Relaxed crystal structures

TbMo6S8 (R-3), relaxed in r2SCAN:
{"group": "R-3", "cell": {"a": 9.127, "c": 11.347}, "sites": [["Tb", "3a", 0, 0, 0], ["Mo", "18f", 0.0177, 0.1756, 0.4026], ["S", "6c", 0, 0, 0.239], ["S", "18f", 0.0018, 0.6224, 0.749]]}

TbMo2Fe10 (Immm), relaxed in r2SCAN:
{"group": "Immm", "cell": {"a": 8.594, "b": 8.53, "c": 4.841}, "sites": [["Tb", "2a", 0, 0, 0], ["Mo", "4e", 0.3631, 0, 0], ["Fe", "4g", 0, 0.3547, 0], ["Fe", "4f", 0.2696, 0.5, 0], ["Fe", "4h", 0, 0.2033, 0.5], ["Fe", "8k", 0.25, 0.25, 0.25]]}

TbCrMo5S8 (P1), relaxed in r2SCAN:
{"group": "P1", "cell": {"a": 6.494, "b": 6.465, "c": 6.594, "alpha": 94.03, "beta": 89.67, "gamma": 88.69}, "sites": [["Tb", "1a", 0, 0, 0], ["Cr", "1a", 0.3843, 0.509, 0.2982], ["Mo", "1a", 0.2064, 0.378, 0.6326], ["Mo", "1a", 0.5343, 0.1809, 0.4817], ["Mo", "1a", 0.5582, 0.3981, 0.8409], ["Mo", "1a", 0.7442, 0.5291, 0.5152], ["Mo", "1a", 0.4143, 0.7213, 0.6607], ["S", "1a", 0.2159, 0.1977, 0.2997], ["S", "1a", 0.7348, 0.7184, 0.8451], ["S", "1a", 0.708, 0.3153, 0.1911], ["S", "1a", 0.1022, 0.6873, 0.4502], ["S", "1a", 0.3548, 0.0893, 0.808], ["S", "1a", 0.2311, 0.5933, 0.9586], ["S", "1a", 0.8531, 0.2053, 0.6834], ["S", "1a", 0.5852, 0.806, 0.3385]]}

V4MoS4 (I4/m), relaxed in r2SCAN:
{"group": "I4/m", "cell": {"a": 9.118, "c": 3.245}, "sites": [["Mo", "2a", 0, 0, 0], ["V", "8h", 0.3007, 0.3814, 0], ["S", "8h", 0.0643, 0.2724, 0]]}

V4MoS8 (Cm), relaxed in r2SCAN:
{"group": "Cm", "cell": {"a": 11.523, "b": 6.757, "c": 8.037, "beta": 134.56}, "sites": [["V", "2a", 0, 0, 0], ["V", "4b", -0.004, 0.287, 0.501], ["Mo", "2a", 0.2872, 0, 0.5071], ["V", "2a", 0.7348, 0, 0.4834], ["S", "2a", 0.0225, 0, 0.7153], ["S", "2a", 0.9928, 0, 0.2961], ["S", "2a", 0.5734, 0, 0.7848], ["S", "2a", 0.4518, 0, 0.2379], ["S", "4b", 0.2104, 0.2524, 0.2372], ["S", "4b", 0.7878, 0.2479, 0.7391]]}

TbMnMo5S8 (P1), relaxed in r2SCAN:
{"group": "P1", "cell": {"a": 6.515, "b": 6.508, "c": 6.522, "alpha": 89.28, "beta": 94.49, "gamma": 90.82}, "sites": [["Tb", "1a", 0, 0, 0], ["Mn", "1a", 0.3189, 0.5969, 0.2769], ["Mo", "1a", 0.142, 0.4523, 0.5939], ["Mo", "1a", 0.4608, 0.2687, 0.4589], ["Mo", "1a", 0.5041, 0.4742, 0.8117], ["Mo", "1a", 0.6737, 0.6208, 0.4868], ["Mo", "1a", 0.3535, 0.8022, 0.6187], ["S", "1a", 0.1325, 0.2971, 0.2651], ["S", "1a", 0.6831, 0.7993, 0.8128], ["S", "1a", 0.6142, 0.4264, 0.1799], ["S", "1a", 0.0355, 0.7741, 0.3941], ["S", "1a", 0.2988, 0.1565, 0.7789], ["S", "1a", 0.1839, 0.6495, 0.9146], ["S", "1a", 0.7914, 0.2926, 0.6788], ["S", "1a", 0.5117, 0.9043, 0.3001]]}

Tb2Mo2Fe15 (R-3m), relaxed in r2SCAN:
{"group": "R-3m", "cell": {"a": 8.614, "c": 12.504}, "sites": [["Tb", "6c", 0, 0, 0.3429], ["Mo", "6c", 0, 0, 0.093], ["Fe", "9d", 0.5, 0, 0.5], ["Fe", "18f", 0.3034, 0, 0], ["Fe", "18h", 0.4986, 0.5014, 0.1586]]}

TbMo2Fe10 (Immm), relaxed in PBEsol:
{"group": "Immm", "cell": {"a": 8.401, "b": 8.38, "c": 4.651}, "sites": [["Tb", "2a", 0, 0, 0], ["Mo", "4e", 0.3564, 0, 0], ["Fe", "4g", 0, 0.3574, 0], ["Fe", "4f", 0.2725, 0.5, 0], ["Fe", "4h", 0, 0.2171, 0.5], ["Fe", "8k", 0.25, 0.25, 0.25]]}
